Relaxed structures from a DFT study of interstitial H near the interface of SiO2 on 4H-SiC(1-100)

They can include metastable forms and reference structures, such as a clean host or a free molecule. Learned potentials proposed many of the starting structures, and made any amorphous part.

A periodic cell (C80H5O69Si112, net moment 1 μB), relaxed in r2SCAN:
266
Lattice="12.3112 0 0 0 10.0772 0 -0.1149 0.7693 25.09" pbc="T T T"
Si 7.631 5.167 0.189
Si 4.536 5.28 0.174
C 7.766 7.072 0.203
C 1.497 7.186 0.238
C 4.612 7.194 0.153
H 3.042 10.034 0.172
Si 1.486 5.296 0.313
Si 10.757 5.147 0.351
C 10.749 7.039 0.372
Si 6.103 2.694 1.137
Si 3.034 2.785 1.124
C 9.16 4.544 1.128
C 6.082 4.579 1.052
Si 3.063 7.767 1.131
Si 6.169 7.776 1.055
Si 9.191 2.7 1.226
Si 12.302 2.654 1.159
C -0.003 4.54 1.174
C 3.042 4.679 1.183
Si 9.22 7.762 1.198
Si 12.287 7.764 1.185
C 3.05 9.635 1.196
C 12.241 9.642 1.192
C 6.174 9.658 1.157
C 9.199 9.657 1.177
Si 1.505 0.199 2.042
Si 4.599 0.207 2.022
C 1.535 2.091 2.03
C 4.559 2.106 2.004
Si 7.671 0.193 2.089
Si 10.73 0.19 2.097
C 7.64 2.09 2.066
C 10.749 2.085 2.071
Si 6.116 5.222 2.877
Si 9.187 5.217 2.917
Si 12.289 5.206 2.95
Si 3.051 5.255 2.948
C 3.06 7.143 2.917
C 6.154 7.121 2.853
C 9.213 7.113 2.947
C 12.292 7.107 2.943
Si 1.518 2.711 3.817
Si 4.576 2.714 3.799
Si 7.657 2.71 3.829
Si 10.747 2.707 3.835
C 1.517 4.601 3.841
C 4.591 4.605 3.805
C 7.65 4.599 3.801
C 10.733 4.595 3.816
Si 7.67 7.741 3.813
Si 10.752 7.737 3.838
Si 1.52 7.753 3.826
Si 4.608 7.757 3.785
C 1.505 9.64 3.82
C 4.601 9.646 3.802
C 7.673 9.629 3.844
C 10.741 9.626 3.852
Si 3.053 0.187 4.699
Si 6.129 0.191 4.708
Si 9.207 0.185 4.734
Si 12.285 0.188 4.724
C 3.05 2.085 4.7
C 6.117 2.086 4.691
C 9.204 2.084 4.717
C 12.287 2.085 4.709
Si 1.509 5.232 5.617
Si 4.592 5.234 5.585
Si 7.663 5.233 5.587
Si 10.741 5.231 5.598
C 1.516 7.126 5.606
C 4.602 7.129 5.573
C 7.672 7.124 5.59
C 10.749 7.121 5.609
Si 3.045 2.711 6.473
Si 6.127 2.709 6.461
Si 9.211 2.712 6.493
Si 12.278 2.711 6.483
C 3.055 4.602 6.496
C 6.123 4.597 6.466
C 9.207 4.601 6.484
C 12.272 4.597 6.497
Si -0.028 7.745 6.503
Si 3.06 7.747 6.487
Si 9.213 7.749 6.498
Si 6.138 7.75 6.474
C -0.029 9.636 6.501
C 3.051 9.636 6.477
C 6.134 9.638 6.481
C 9.213 9.636 6.501
C 4.591 2.083 7.33
C 1.499 2.087 7.358
C 7.666 2.086 7.357
C 10.751 2.096 7.395
Si 1.514 10.27 7.376
Si 4.59 10.264 7.355
Si 7.675 10.268 7.373
Si 10.746 10.275 7.398
Si 6.125 5.233 8.234
C 6.148 7.124 8.246
Si 3.055 5.236 8.282
Si 9.213 5.243 8.265
Si 12.264 5.23 8.28
C -0.034 7.113 8.277
C 3.056 7.127 8.276
C 9.225 7.133 8.277
Si 1.484 2.697 9.13
Si 4.595 2.711 9.081
Si 7.664 2.715 9.124
C 7.658 4.603 9.101
Si 4.62 7.738 9.14
C 4.601 9.621 9.125
C 7.678 9.639 9.149
Si 10.755 2.713 9.187
C 1.492 4.59 9.154
C 4.611 4.601 9.17
C 10.73 4.607 9.214
Si 1.482 7.766 9.173
Si 7.685 7.755 9.151
Si 10.773 7.777 9.208
C 1.518 9.645 9.152
C 10.738 9.658 9.172
C 3.056 2.055 9.918
C 6.11 2.076 9.966
C 9.193 2.089 10.027
Si 3.065 10.236 10.002
Si 6.13 10.266 9.996
Si 9.211 10.283 10.043
C -0.016 2.089 10.105
Si -0.024 10.219 10.085
Si 7.647 5.242 10.847
Si 1.501 5.235 10.915
C 1.552 7.109 10.95
C 4.669 7.119 10.934
C 7.681 7.139 10.943
Si 4.654 5.227 10.98
Si 10.704 5.258 11.015
C 10.683 7.134 11.016
Si 3.043 2.704 11.611
Si -0.03 7.864 11.576
Si 6.068 2.681 11.718
Si 9.2 2.692 11.795
C 3.043 4.589 11.754
C 9.117 4.562 11.781
Si 3.124 7.703 11.782
Si 6.177 7.807 11.832
C 3.076 9.576 11.796
C 6.138 9.68 11.769
C 9.218 9.701 11.842
Si -0.018 2.743 11.906
C 6.207 4.555 11.866
C -0.045 4.654 11.922
Si 9.169 7.819 11.884
C -0.02 9.671 11.934
C 1.613 2.066 12.645
C 4.516 2.093 12.602
C 7.601 2.119 12.641
C 10.729 2.106 12.719
Si 1.578 10.247 12.688
Si 4.595 10.278 12.657
Si 7.645 10.333 12.68
Si 10.747 10.317 12.79
O 8.7 4.954 13.155
O 3.293 6.938 13.248
O 12.207 7.095 13.331
Si 3.009 5.343 13.45
Si 7.156 4.455 13.528
O 6.387 7.495 13.466
O 8.983 7.574 13.528
Si 0.087 5.413 13.604
H 10.664 2.501 13.742
O 2.109 2.553 13.948
O 7.312 2.843 13.895
Si 3.759 2.78 14.126
H -0.037 7.651 14.142
H 4.629 9.819 14.062
O 1.569 5.276 14.198
O 1.764 9.743 14.228
O 7.604 9.724 14.2
O 4.005 4.407 14.341
Si 7.654 8.094 14.342
O 10.772 9.845 14.374
O 11.386 5.058 14.803
O 6.66 5.126 14.88
O 4.163 2.069 15.496
O 2.768 7.732 15.748
Si 1.767 9.007 15.655
O 0.205 8.472 15.789
O 7.66 7.808 15.939
Si 11.165 9.423 15.883
O 11.039 3.043 16.445
Si 11.317 4.638 16.372
Si 6.093 5.16 16.388
O 5.059 6.413 16.452
O 9.967 8.676 16.627
O 11.61 0.569 16.814
Si 3.973 7.526 16.836
O 2.216 10.067 16.797
Si 4.172 2.841 16.919
O 5.47 3.775 16.952
O 2.944 3.884 17.087
O 0.422 4.918 17.144
O 10.083 5.401 17.056
O 4.588 9.038 17.089
O 7.379 5.28 17.314
Si 8.507 8.339 17.252
Si 11.731 2.005 17.481
O 0.959 2.423 17.732
Si 3.553 10.147 17.743
Si 1.53 3.938 17.847
O 4.122 1.577 17.941
Si 8.782 5.515 18.021
O 7.774 9.624 17.969
O 3.24 7.103 18.221
O 8.701 7.128 18.347
O 11.043 2.114 18.927
O 8.898 4.345 19.155
O 3.177 9.585 19.215
O 1.808 4.358 19.377
Si 8.023 10.192 19.507
Si 3.333 8.002 19.573
O 9.599 9.783 19.613
O 7.893 1.774 19.788
O 4.823 7.763 20.137
Si 8.564 3.235 20.327
O 11.698 8.146 20.341
Si 11.291 2.145 20.534
O 2.088 7.58 20.484
O 7.018 9.302 20.475
Si 10.678 9.363 20.742
Si 1.207 4.339 20.88
O 0.212 3.07 21.001
O 11.549 10.704 21.043
O 9.916 2.776 21.098
O 0.377 5.727 21.076
Si 0.608 7.334 21.082
Si 6.112 8.054 21.07
O 6.936 6.661 21.233
O 7.792 4.17 21.442
O 2.441 4.144 21.942
O 9.675 8.974 21.938
Si 7.806 5.641 22.165
O 9.244 6.426 22.343
O 5.485 8.329 22.526
O 0.613 7.906 22.578
Si 9.376 7.891 23.068
O 2.938 8.963 23.109
Si 2.749 4.51 23.492
Si 1.409 8.796 23.649
Si 4.475 8.927 23.615
O 7.316 5.467 23.713
O 0.774 10.311 23.683
O 4.973 10.491 23.73
O 4.1 5.42 23.75
O 7.651 0.902 23.855
O 10.499 0.875 23.885
O 1.463 5.426 23.901
O 7.996 8.24 23.896
H 10.699 5.499 24.031
O 10.652 8.13 24.044
Si 11.987 1.042 24.566
Si 6.175 1.118 24.553
Si 9.074 1.209 24.6
O 2.862 3.262 24.565
O 5.962 2.728 24.745
O -0.089 2.661 24.765
O 9.084 2.831 24.812

A periodic cell (C80H5O69Si112, charge -1), relaxed in r2SCAN:
266
Lattice="12.3112 0 0 0 10.0772 0 -0.1149 0.7693 25.09" pbc="T T T"
Si 7.63 5.17 0.194
Si 4.539 5.28 0.179
C 7.767 7.074 0.206
C 1.499 7.185 0.239
C 4.614 7.194 0.154
H 3.045 10.033 0.171
Si 1.488 5.295 0.318
Si 10.758 5.147 0.351
C 10.749 7.039 0.37
Si 6.105 2.695 1.138
Si 3.037 2.785 1.133
C 9.162 4.545 1.127
C 6.084 4.579 1.056
Si 3.065 7.767 1.131
Si 6.171 7.776 1.057
Si 9.193 2.7 1.225
Si 12.304 2.654 1.158
C -0.003 4.54 1.174
C 3.044 4.679 1.186
Si 9.222 7.762 1.199
Si 12.289 7.764 1.184
C 3.052 9.635 1.195
C 12.242 9.642 1.19
C 6.176 9.659 1.157
C 9.201 9.658 1.176
Si 1.507 0.199 2.042
Si 4.602 0.207 2.023
C 1.535 2.091 2.03
C 4.562 2.105 2.005
Si 7.673 0.194 2.09
Si 10.732 0.191 2.096
C 7.642 2.09 2.066
C 10.751 2.085 2.069
Si 6.12 5.221 2.879
Si 9.189 5.217 2.918
C 3.062 7.143 2.916
C 6.157 7.121 2.851
C 9.215 7.113 2.946
C 12.292 7.107 2.94
Si 12.289 5.205 2.951
Si 3.054 5.255 2.951
Si 1.519 2.712 3.818
Si 4.581 2.715 3.8
Si 7.66 2.711 3.83
Si 10.748 2.709 3.835
C 1.518 4.601 3.838
C 4.595 4.605 3.802
C 7.652 4.599 3.8
C 10.734 4.596 3.814
Si 7.672 7.74 3.815
Si 10.754 7.737 3.839
Si 1.52 7.752 3.825
Si 4.612 7.757 3.784
C 1.507 9.64 3.817
C 4.604 9.646 3.8
C 7.676 9.629 3.843
C 10.742 9.626 3.849
Si 3.055 0.189 4.697
Si 6.132 0.192 4.71
Si 9.21 0.188 4.737
Si 12.286 0.19 4.723
C 3.052 2.085 4.693
C 6.121 2.086 4.69
C 9.207 2.085 4.715
C 12.287 2.087 4.706
Si 1.508 5.231 5.618
Si 4.597 5.232 5.582
Si 7.668 5.231 5.592
Si 10.74 5.229 5.602
C 1.518 7.126 5.601
C 4.607 7.129 5.565
C 7.674 7.124 5.587
C 10.75 7.121 5.605
Si 3.047 2.711 6.468
Si 6.13 2.71 6.464
Si 9.215 2.715 6.497
Si 12.277 2.716 6.487
C 3.062 4.6 6.479
C 6.126 4.597 6.463
C 9.207 4.603 6.485
C 12.271 4.603 6.495
Si -0.027 7.746 6.503
Si 3.066 7.747 6.478
Si 6.14 7.749 6.476
Si 9.213 7.748 6.497
C -0.027 9.636 6.492
C 3.053 9.636 6.47
C 6.137 9.637 6.478
C 9.217 9.638 6.501
C 1.503 2.084 7.346
C 4.592 2.082 7.322
C 7.669 2.086 7.354
C 10.752 2.098 7.397
Si 1.511 10.268 7.371
Si 4.593 10.264 7.355
Si 7.677 10.27 7.376
Si 10.755 10.278 7.399
Si 6.127 5.228 8.239
C 6.15 7.122 8.243
Si 3.059 5.226 8.268
Si 9.229 5.231 8.287
Si 12.249 5.228 8.299
C -0.032 7.125 8.276
C 3.072 7.121 8.254
C 9.216 7.128 8.268
Si 1.49 2.707 9.119
Si 4.592 2.711 9.08
Si 7.669 2.716 9.13
C 1.505 4.593 9.115
C 7.658 4.602 9.101
Si 1.52 7.745 9.14
Si 4.624 7.733 9.144
C 1.508 9.633 9.142
C 4.599 9.618 9.118
C 7.685 9.639 9.145
Si 10.755 2.75 9.198
C 4.608 4.599 9.16
C 10.726 4.628 9.241
Si 7.683 7.751 9.157
Si 10.742 7.752 9.189
C 10.759 9.645 9.168
C 3.053 2.049 9.909
C 6.109 2.071 9.953
C 9.198 2.089 10.028
Si 3.061 10.229 10.007
Si 6.13 10.266 9.994
Si 9.225 10.284 10.049
C -0.009 2.098 10.088
Si -0.019 10.285 10.071
Si 1.495 5.224 10.887
Si 7.643 5.237 10.854
C 1.529 7.127 10.897
C 4.663 7.113 10.93
C 7.685 7.139 10.942
Si 4.635 5.219 10.988
C 10.73 7.187 10.99
Si 10.729 5.306 11.219
Si 3.031 2.707 11.61
Si 6.058 2.675 11.707
C 3.032 4.588 11.734
Si 9.206 2.694 11.807
C 6.187 4.547 11.844
C 0.036 4.61 11.85
C 9.086 4.557 11.799
Si 3.098 7.689 11.772
Si 0 7.795 11.799
Si 6.171 7.803 11.829
C 3.077 9.566 11.788
C 6.135 9.678 11.761
C 9.224 9.705 11.841
Si 0.007 2.765 11.904
Si 9.194 7.825 11.878
C -0.01 9.654 11.862
C 1.616 2.037 12.647
C 4.509 2.099 12.594
C 7.592 2.113 12.632
C 10.747 2.101 12.71
Si 1.573 10.222 12.68
Si 4.587 10.283 12.652
Si 7.647 10.332 12.669
Si 10.774 10.305 12.786
H 10.672 5.759 12.943
O 8.627 4.92 13.169
O 3.236 6.917 13.224
O 0.074 7.211 13.31
Si 7.094 4.427 13.514
Si 2.862 5.333 13.451
Si 12.171 5.568 13.536
O 6.372 7.501 13.462
O 8.965 7.576 13.511
H 10.694 2.497 13.735
O 7.256 2.816 13.888
O 2.114 2.488 13.961
Si 3.743 2.795 14.128
O 1.416 5.235 14.114
H 4.624 9.822 14.055
O 1.727 9.708 14.213
O 7.6 9.729 14.19
O 3.901 4.424 14.343
Si 7.646 8.099 14.328
O 10.829 9.833 14.365
O 6.539 5.103 14.837
O 11.403 5.191 14.944
O 4.234 2.103 15.484
Si 1.767 8.982 15.649
O 2.805 7.723 15.746
O 7.639 7.821 15.925
Si 11.188 9.415 15.893
O 0.241 8.531 15.983
Si 6.13 5.143 16.388
O 11.06 3.136 16.505
Si 11.398 4.727 16.457
O 5.105 6.394 16.529
O 9.953 8.676 16.613
O 2.304 10.087 16.732
O 11.502 0.629 16.803
Si 3.992 7.505 16.841
Si 4.239 2.828 16.927
O 5.53 3.774 17.014
O 2.998 3.84 17.134
O 4.639 9.001 17.108
O 0.514 4.935 17.237
O 7.521 5.233 17.158
Si 8.493 8.352 17.232
O 10.225 5.48 17.27
Si 11.72 2.039 17.484
O 0.966 2.398 17.747
Si 3.602 10.135 17.71
O 4.214 1.546 17.927
Si 1.58 3.897 17.881
Si 8.812 5.536 18.036
O 7.77 9.645 17.959
O 3.237 7.094 18.225
O 8.619 7.146 18.35
O 11.047 2.14 18.949
O 8.824 4.371 19.189
O 3.186 9.592 19.187
O 1.871 4.279 19.424
Si 8.016 10.195 19.497
Si 3.33 8.014 19.555
O 9.593 9.788 19.617
O 7.88 1.774 19.801
O 4.813 7.767 20.146
Si 8.541 3.238 20.34
O 11.693 8.149 20.356
Si 11.279 2.158 20.547
O 2.088 7.614 20.484
O 7.016 9.3 20.471
Si 10.671 9.369 20.743
Si 1.22 4.319 20.895
O 0.194 3.077 21.049
O 9.898 2.785 21.11
O 0.409 5.725 21.062
Si 0.615 7.336 21.075
Si 6.108 8.055 21.063
O 11.533 10.712 21.058
O 6.927 6.658 21.237
O 7.769 4.154 21.477
O 9.667 8.971 21.939
O 2.447 4.123 21.968
Si 7.793 5.636 22.17
O 9.234 6.42 22.35
O 5.492 8.333 22.527
O 0.619 7.89 22.582
Si 9.371 7.888 23.067
O 2.94 8.964 23.113
Si 2.753 4.504 23.506
Si 1.41 8.789 23.647
Si 4.479 8.926 23.613
O 7.304 5.475 23.72
O 0.772 10.304 23.682
O 4.973 10.492 23.733
O 4.104 5.417 23.758
O 7.652 0.902 23.856
O 10.5 0.874 23.886
O 1.467 5.422 23.909
O 7.996 8.242 23.901
H 10.701 5.499 24.03
O 10.649 8.127 24.041
Si 11.989 1.04 24.564
Si 6.176 1.119 24.555
Si 9.076 1.209 24.6
O 2.869 3.256 24.577
O 5.964 2.729 24.745
O -0.086 2.659 24.764
O 9.085 2.832 24.811

A periodic cell (C80H5O69Si112, charge -1), relaxed in r2SCAN:
266
Lattice="12.3112 0 0 0 10.0772 0 -0.1149 0.7693 25.09" pbc="T T T"
Si 7.625 5.169 0.185
Si 4.531 5.281 0.172
C 7.763 7.074 0.2
C 1.491 7.185 0.235
C 4.606 7.195 0.151
H 3.035 10.034 0.17
Si 10.75 5.145 0.35
Si 1.481 5.295 0.31
C 10.744 7.036 0.373
Si 6.097 2.695 1.134
Si 3.028 2.785 1.119
C 9.153 4.543 1.126
C 6.076 4.58 1.05
Si 3.057 7.766 1.127
Si 6.164 7.775 1.051
Si 9.185 2.699 1.222
Si 12.296 2.653 1.155
C 12.302 4.539 1.171
C 3.036 4.679 1.18
Si 9.214 7.761 1.196
Si 12.283 7.763 1.182
C 3.043 9.634 1.193
C 12.234 9.641 1.188
C 6.167 9.659 1.155
C 9.193 9.657 1.174
Si 1.498 0.198 2.039
Si 4.593 0.207 2.019
C 1.528 2.09 2.026
C 4.552 2.105 2
Si 7.665 0.193 2.086
Si 10.723 0.189 2.092
C 7.633 2.089 2.062
C 10.743 2.084 2.067
C 6.147 7.121 2.848
Si 6.109 5.221 2.874
Si 9.18 5.215 2.914
Si 12.282 5.204 2.946
Si 3.044 5.254 2.945
C 3.053 7.142 2.913
C 9.206 7.112 2.944
C 12.286 7.105 2.939
Si 1.511 2.71 3.813
Si 4.569 2.714 3.796
Si 7.65 2.709 3.826
Si 10.74 2.707 3.831
C 1.51 4.6 3.837
C 4.583 4.604 3.801
C 7.643 4.598 3.797
C 10.726 4.594 3.811
Si 7.662 7.739 3.81
Si 10.746 7.736 3.834
Si 1.513 7.751 3.823
Si 4.601 7.756 3.781
C 1.497 9.639 3.815
C 4.593 9.645 3.798
C 7.666 9.628 3.84
C 10.733 9.625 3.847
Si 3.043 0.188 4.696
Si 6.122 0.191 4.706
Si 9.201 0.185 4.732
Si 12.276 0.188 4.721
C 3.041 2.085 4.694
C 6.11 2.085 4.685
C 9.198 2.083 4.711
C 12.279 2.086 4.705
Si 1.501 5.23 5.615
Si 4.584 5.231 5.583
Si 7.654 5.23 5.585
Si 10.732 5.229 5.595
C 1.509 7.125 5.601
C 4.593 7.128 5.564
C 7.662 7.122 5.582
C 10.743 7.119 5.601
Si 3.036 2.71 6.471
Si 6.118 2.708 6.459
Si 9.203 2.71 6.49
Si 12.269 2.71 6.484
C 3.046 4.601 6.491
C 6.115 4.596 6.46
C 9.199 4.598 6.476
C 12.263 4.599 6.492
Si 3.055 7.746 6.484
Si 6.126 7.749 6.471
Si 9.203 7.747 6.487
Si 12.277 7.746 6.499
C 3.038 9.635 6.469
C 6.125 9.637 6.474
C 9.207 9.635 6.497
C 12.272 9.634 6.493
C 4.58 2.082 7.32
C 7.658 2.084 7.347
Si 4.579 10.263 7.349
C 1.489 2.084 7.354
C 10.743 2.091 7.392
Si 1.498 10.265 7.374
Si 7.667 10.268 7.373
Si 10.74 10.27 7.401
Si 6.116 5.23 8.236
C 6.135 7.121 8.232
Si 3.048 5.228 8.285
Si 9.201 5.233 8.263
Si 12.254 5.229 8.282
C 3.059 7.122 8.269
C 9.206 7.126 8.255
C 12.271 7.122 8.275
Si 1.478 2.701 9.131
Si 4.584 2.711 9.079
Si 7.655 2.711 9.123
C 1.481 4.591 9.148
C 7.65 4.598 9.094
Si 7.665 7.753 9.146
C 1.49 9.633 9.149
C 4.58 9.62 9.104
C 7.673 9.639 9.138
Si 10.741 2.714 9.19
C 4.6 4.601 9.165
C 10.72 4.606 9.206
Si 1.508 7.746 9.154
Si 4.623 7.736 9.158
Si 10.729 7.751 9.176
C 10.743 9.641 9.178
C 3.043 2.051 9.91
C 6.098 2.076 9.947
C 9.186 2.078 10.018
Si 3.05 10.229 10.005
Si 6.111 10.264 9.981
C -0.025 2.1 10.109
Si -0.035 10.271 10.09
Si 9.202 10.272 10.073
Si 7.642 5.252 10.846
Si 1.476 5.239 10.922
C 1.516 7.129 10.928
C 4.677 7.122 10.948
C 7.675 7.14 10.902
Si 4.645 5.235 10.989
Si 10.711 5.266 11.019
C 10.72 7.154 10.963
Si 3.028 2.7 11.614
Si 6.057 2.69 11.704
C 3.026 4.589 11.743
C 6.108 9.68 11.718
Si 9.197 2.69 11.792
C 9.118 4.564 11.769
Si 3.114 7.701 11.775
Si -0.039 7.766 11.804
C 3.06 9.572 11.781
Si -0.028 2.753 11.936
C 6.199 4.562 11.852
C -0.054 4.65 11.929
Si 6.219 7.808 11.906
Si 9.172 7.798 11.853
C -0.031 9.627 11.881
C 9.197 9.691 11.876
C 4.508 2.091 12.583
C 7.587 2.135 12.606
Si 4.587 10.27 12.641
C 1.603 2.045 12.651
C 10.72 2.087 12.72
Si 1.559 10.215 12.69
Si 7.574 10.348 12.67
Si 10.759 10.285 12.831
O 8.709 4.876 13.157
O 3.264 6.927 13.232
O 12.236 7.105 13.307
O 9.016 7.427 13.412
Si 7.146 4.453 13.525
Si 2.979 5.334 13.453
O 6.539 7.54 13.487
Si 0.068 5.51 13.619
H 10.649 2.49 13.741
O 7.263 2.83 13.868
O 2.119 2.516 13.952
H 4.587 9.804 14.038
Si 3.766 2.77 14.122
O 1.551 5.243 14.196
O 1.734 9.692 14.214
O 7.29 9.83 14.158
O 3.993 4.4 14.324
O 10.995 9.877 14.406
Si 7.925 8.275 14.453
O 11.376 5.091 14.813
O 6.633 5.101 14.873
H 9.107 9.004 14.928
O 4.201 2.075 15.488
O 2.819 7.741 15.744
Si 1.772 8.99 15.665
O 7.608 7.749 16.027
O 0.264 8.501 16.003
Si 11.188 9.367 15.954
Si 11.331 4.674 16.376
Si 6.129 5.16 16.394
O 11.027 3.083 16.458
O 5.079 6.391 16.496
O 2.298 10.102 16.74
Si 4.008 7.527 16.837
O 10.074 8.581 16.824
O 11.505 0.591 16.86
Si 4.205 2.838 16.916
O 5.489 3.783 16.97
O 2.955 3.854 17.09
O 0.452 4.92 17.137
O 10.132 5.435 17.123
O 4.638 9.026 17.118
O 7.441 5.209 17.291
Si 8.526 8.299 17.272
Si 11.698 2.023 17.483
O 0.94 2.411 17.723
Si 3.596 10.153 17.72
Si 1.535 3.916 17.83
O 4.178 1.576 17.94
Si 8.803 5.514 18.047
O 7.8 9.613 17.987
O 3.25 7.111 18.222
O 8.659 7.103 18.421
O 11.041 2.174 18.951
O 8.913 4.344 19.19
O 3.181 9.604 19.196
O 1.809 4.326 19.372
Si 8.031 10.195 19.504
Si 3.339 8.025 19.555
O 9.611 9.824 19.642
O 7.886 1.778 19.802
O 4.823 7.786 20.148
Si 8.566 3.228 20.339
O 11.711 8.164 20.342
Si 11.288 2.162 20.549
O 2.103 7.609 20.489
O 7.033 9.309 20.496
Si 10.695 9.382 20.743
Si 1.21 4.341 20.868
O 0.201 3.091 21.043
O 9.905 2.761 21.136
O 0.398 5.74 21.06
Si 0.622 7.347 21.067
Si 6.118 8.064 21.066
O 11.57 10.72 21.054
O 6.928 6.662 21.243
O 7.784 4.162 21.459
O 2.447 4.15 21.937
O 9.699 8.973 21.944
Si 7.801 5.638 22.161
O 9.24 6.423 22.351
O 5.494 8.333 22.533
O 0.616 7.898 22.576
Si 9.381 7.891 23.063
O 2.935 8.966 23.113
Si 2.745 4.511 23.484
Si 1.404 8.793 23.643
Si 4.474 8.926 23.609
O 7.309 5.469 23.714
O 0.77 10.308 23.684
O 4.963 10.495 23.733
O 4.095 5.422 23.75
O 7.643 0.902 23.854
O 10.493 0.871 23.886
O 1.458 5.423 23.9
O 8.004 8.246 23.898
H 10.693 5.496 24.03
O 10.655 8.124 24.046
Si 11.982 1.04 24.561
Si 6.168 1.119 24.551
Si 9.068 1.208 24.596
O 2.858 3.264 24.561
O 5.956 2.729 24.742
O -0.095 2.659 24.762
O 9.078 2.83 24.809
